Relaxed structures: Amm2 BaTiO3(010) on F-43m AgI(110)

4 cells of BaTiO3(010) on 3 of AgI(110), with [100] along [1-1-2]; the film is strained by +0.4% and −0.8% in the plane and +0.4% along its normal. The learned potential PET-MAD placed the film on the substrate, for up to three pairs of terminations. DFT then relaxed up to 6 Å on each side of the interface, with the rest of the substrate held and the rest of the film rigid, and the same atoms of each slab alone.

The interface (24 Ag, 28 Ba, 24 I, 84 O and 28 Ti atoms), relaxed in r2SCAN+rVV10:
188
Lattice="4.6049 6.5123 0 -9.2098 6.5123 0 0 0 50.4" pbc="T T F"
I -0.395 1.716 6.644
I -5 8.228 6.644
I -0.395 8.228 6.644
Ag -2.736 2.559 7.975
Ag -7.34 9.072 7.975
Ag -2.736 9.072 7.975
Ag -8.937 6.713 8.871
Ag -4.332 6.713 8.871
Ag 0.273 6.713 8.871
I -6.726 5.031 9.152
I -2.121 5.031 9.152
I 2.484 5.031 9.152
I 0 1.628 11.35
Ag -2.302 3.256 11.35
Ag 2.302 3.256 11.35
I -4.605 8.14 11.35
I 0 8.14 11.35
Ag -2.302 9.768 11.35
Ag 0 0 13.652
I -6.907 4.884 13.652
I -2.302 4.884 13.652
I 2.302 4.884 13.652
Ag -4.605 6.512 13.652
Ag 0 6.512 13.652
I 0 1.628 15.955
Ag -2.302 3.256 15.955
Ag 2.302 3.256 15.955
I -4.605 8.14 15.955
I 0 8.14 15.955
Ag -2.302 9.768 15.955
Ag 0 0 18.257
I -6.907 4.884 18.257
I -2.302 4.884 18.257
I 2.302 4.884 18.257
Ag -4.605 6.512 18.257
Ag 0 6.512 18.257
Ag -2.275 9.062 20.027
Ag 0.133 4.256 20.068
I -5.24 8.563 20.096
I 0.486 8.367 20.306
I -0.067 1.538 20.906
I -2.866 6.193 21.939
Ag -1.742 3.541 22.067
Ag -0.124 6.213 22.132
Ag -6.64 7.231 22.147
Ag -3.838 9.118 22.418
I -1.587 10.875 22.362
I 2.21 4.893 22.622
O -2.347 3.439 24.242
O -4.642 9.9 24.316
O -7.109 6.925 24.37
O -0.224 6.897 24.383
Ba -0.128 9.318 25.281
Ba -4.783 12.481 25.259
Ba -2.464 5.982 25.409
Ba -7.034 9.311 25.419
Ti -1.421 2.862 25.638
O -0.081 4.307 25.579
Ti -6.072 6.183 25.635
Ti 0.843 6.155 25.581
O -4.679 7.49 25.601
O 2.227 7.534 25.563
Ti -3.679 9.396 25.712
O -2.42 10.859 25.657
O -0.047 1.839 26.826
O -2.331 8.344 26.821
O -4.687 5.088 26.887
O 2.263 5.13 26.894
O -2.439 3.52 26.969
O -6.987 6.816 27.048
O -0.088 6.754 27.029
O -4.721 10.043 27.024
Ti -3.671 4.501 28.334
O -2.471 5.952 28.331
Ti -8.343 7.645 28.327
Ti -1.327 7.75 28.332
O -0.16 9.206 28.344
O -7.038 9.287 28.347
Ti -6.046 10.92 28.341
O -4.717 12.534 28.346
Ba -0.171 4.396 28.38
Ba 2.131 7.641 28.368
Ba -4.77 7.658 28.401
Ba -2.462 10.931 28.404
O -0.138 1.922 29.709
O -4.75 5.162 29.728
O 2.164 5.186 29.735
O -2.442 8.416 29.702
O -2.44 3.527 29.808
O -7.04 6.805 29.819
O -0.147 6.79 29.811
O -4.734 10.056 29.821
Ti -1.359 2.881 31.194
O -0.165 4.325 31.193
Ti -5.964 6.138 31.194
Ba -2.479 6.051 31.193
Ti 0.944 6.138 31.194
O -4.77 7.581 31.193
O 2.138 7.581 31.193
Ba -7.084 9.307 31.193
Ba -0.177 9.307 31.193
Ti -3.661 9.394 31.194
O -2.467 10.838 31.193
Ba -4.782 12.563 31.193
O -0.123 1.881 32.632
O -2.424 3.509 32.6
O -4.728 5.137 32.632
O 2.18 5.137 32.632
O -7.029 6.765 32.6
O -0.121 6.765 32.6
O -2.425 8.393 32.632
O -4.726 10.021 32.6
Ba -0.177 4.423 34.038
Ti -3.661 4.509 34.039
O -2.467 5.953 34.038
Ba -4.782 7.679 34.038
Ba 2.125 7.679 34.038
Ti -8.266 7.766 34.039
Ti -1.359 7.766 34.039
O -7.072 9.21 34.038
O -0.165 9.21 34.038
Ba -2.479 10.935 34.038
Ti -5.964 11.022 34.039
O -4.77 12.466 34.038
O -0.121 1.881 35.445
O -4.726 5.137 35.445
O 2.181 5.137 35.445
O -2.424 8.393 35.445
O -2.425 3.509 35.477
O -7.03 6.765 35.477
O -0.123 6.765 35.477
O -4.728 10.021 35.477
Ti -1.359 2.881 36.883
O -0.165 4.325 36.883
Ti -5.964 6.138 36.883
Ba -2.479 6.051 36.883
Ti 0.944 6.138 36.883
O -4.77 7.581 36.883
O 2.138 7.581 36.883
Ba -7.084 9.307 36.883
Ba -0.177 9.307 36.883
Ti -3.661 9.394 36.883
O -2.467 10.838 36.883
Ba -4.782 12.563 36.883
O -0.123 1.881 38.321
O -2.424 3.509 38.29
O -4.728 5.137 38.321
O 2.18 5.137 38.321
O -7.029 6.765 38.29
O -0.121 6.765 38.29
O -2.425 8.393 38.321
O -4.726 10.021 38.29
Ba -0.161 4.402 39.69
Ti -3.663 4.497 39.746
O -2.465 5.952 39.739
Ba -4.766 7.658 39.69
Ba 2.141 7.658 39.69
Ti -8.268 7.753 39.746
Ti -1.36 7.753 39.746
O -7.07 9.208 39.739
O -0.163 9.208 39.739
Ba -2.464 10.914 39.69
Ti -5.965 11.009 39.746
O -4.768 12.464 39.739
O -2.421 3.513 41.06
O -7.026 6.769 41.06
O -0.119 6.769 41.06
O -4.724 10.026 41.06
O -0.056 1.84 41.204
O -4.661 5.096 41.204
O 2.246 5.096 41.204
O -2.359 8.352 41.204
Ti -1.487 2.886 42.47
Ti -6.092 6.143 42.47
Ti 0.815 6.143 42.47
Ti -3.79 9.399 42.47
O -0.056 4.282 42.552
O -4.661 7.538 42.552
O 2.246 7.538 42.552
O -2.358 10.795 42.552
Ba -2.462 6.01 42.699
Ba -7.067 9.266 42.699
Ba -0.16 9.266 42.699
Ba -4.765 12.523 42.699
O -2.477 3.563 43.73
O -7.082 6.819 43.73
O -0.174 6.819 43.73
O -4.779 10.076 43.73

The strained slab of Amm2 BaTiO3(010) alone (28 Ba, 84 O and 28 Ti atoms), relaxed in r2SCAN+rVV10:
140
Lattice="4.6049 6.5123 0 -9.2098 6.5123 0 0 0 33.6" pbc="T T F"
O -2.49 3.592 7.12
O -7.094 6.848 7.119
O -0.187 6.848 7.119
O -4.792 10.105 7.119
Ba -2.464 6.027 8.164
Ba -7.069 9.283 8.163
Ba -0.162 9.284 8.164
Ba -4.766 12.54 8.164
O -0.057 4.306 8.29
O -4.662 7.562 8.29
O 2.245 7.562 8.29
O -2.36 10.818 8.29
Ti -1.493 2.9 8.363
Ti -6.098 6.156 8.363
Ti 0.809 6.156 8.363
Ti -3.796 9.412 8.363
O -0.052 1.859 9.63
O -4.657 5.115 9.63
O 2.25 5.114 9.63
O -2.355 8.37 9.63
O -2.415 3.529 9.785
O -7.019 6.785 9.785
O -0.112 6.785 9.785
O -4.717 10.041 9.785
Ba -0.162 4.415 11.141
Ti -3.666 4.512 11.096
O -2.463 5.972 11.097
Ba -4.767 7.671 11.141
Ba 2.14 7.671 11.14
Ti -8.271 7.768 11.096
Ti -1.363 7.769 11.096
O -7.068 9.228 11.096
O -0.16 9.228 11.097
Ba -2.464 10.928 11.141
Ti -5.968 11.024 11.096
O -4.765 12.484 11.097
O -0.145 1.919 12.484
O -4.75 5.175 12.484
O 2.158 5.175 12.484
O -2.447 8.431 12.484
O -2.441 3.543 12.578
O -7.046 6.799 12.578
O -0.138 6.799 12.578
O -4.743 10.055 12.578
Ti -1.358 2.89 13.955
O -0.163 4.334 13.954
Ti -5.962 6.146 13.955
Ba -2.478 6.06 13.954
Ti 0.945 6.146 13.955
O -4.768 7.59 13.954
O 2.139 7.59 13.954
Ba -7.083 9.316 13.954
Ba -0.176 9.316 13.954
Ti -3.66 9.403 13.955
O -2.466 10.847 13.954
Ba -4.781 12.572 13.954
O -0.121 1.89 15.393
O -2.422 3.518 15.361
O -4.726 5.146 15.393
O 2.181 5.146 15.393
O -7.027 6.774 15.361
O -0.12 6.774 15.361
O -2.424 8.402 15.393
O -4.725 10.03 15.361
Ba -0.176 4.432 16.799
Ti -3.66 4.518 16.799
O -2.466 5.962 16.799
Ba -4.781 7.688 16.799
Ba 2.127 7.688 16.799
Ti -8.265 7.774 16.799
Ti -1.358 7.775 16.799
O -7.071 9.219 16.799
O -0.163 9.219 16.799
Ba -2.478 10.944 16.799
Ti -5.962 11.031 16.799
O -4.768 12.475 16.799
O -0.12 1.89 18.206
O -2.424 3.518 18.237
O -4.725 5.146 18.206
O 2.183 5.146 18.206
O -7.029 6.774 18.237
O -0.121 6.774 18.237
O -2.422 8.402 18.206
O -4.726 10.03 18.237
Ti -1.358 2.89 19.644
O -0.163 4.334 19.643
Ti -5.962 6.146 19.644
Ba -2.478 6.06 19.644
Ti 0.945 6.146 19.644
O -4.768 7.59 19.643
O 2.139 7.59 19.643
Ba -7.083 9.316 19.644
Ba -0.176 9.316 19.644
Ti -3.66 9.403 19.644
O -2.466 10.847 19.643
Ba -4.781 12.572 19.644
O -0.121 1.89 21.082
O -2.422 3.518 21.051
O -4.726 5.146 21.082
O 2.181 5.146 21.082
O -7.027 6.774 21.051
O -0.12 6.774 21.051
O -2.424 8.402 21.082
O -4.725 10.03 21.051
Ba -0.16 4.411 22.451
Ti -3.662 4.506 22.507
O -2.464 5.961 22.5
Ba -4.765 7.667 22.451
Ba 2.143 7.667 22.451
Ti -8.266 7.762 22.507
Ti -1.359 7.762 22.507
O -7.069 9.217 22.5
O -0.162 9.217 22.5
Ba -2.462 10.923 22.451
Ti -5.964 11.018 22.507
O -4.766 12.473 22.5
O -2.42 3.522 23.821
O -7.025 6.779 23.821
O -0.118 6.779 23.821
O -4.722 10.035 23.821
O -0.055 1.849 23.965
O -4.66 5.105 23.965
O 2.247 5.105 23.965
O -2.358 8.361 23.965
Ti -1.486 2.895 25.231
Ti -6.091 6.152 25.231
Ti 0.817 6.152 25.231
Ti -3.788 9.408 25.231
O -0.055 4.291 25.313
O -4.66 7.547 25.313
O 2.248 7.547 25.313
O -2.357 10.804 25.313
Ba -2.461 6.019 25.459
Ba -7.066 9.275 25.459
Ba -0.159 9.275 25.459
Ba -4.764 12.532 25.459
O -2.475 3.572 26.491
O -7.08 6.829 26.491
O -0.173 6.829 26.491
O -4.778 10.085 26.491
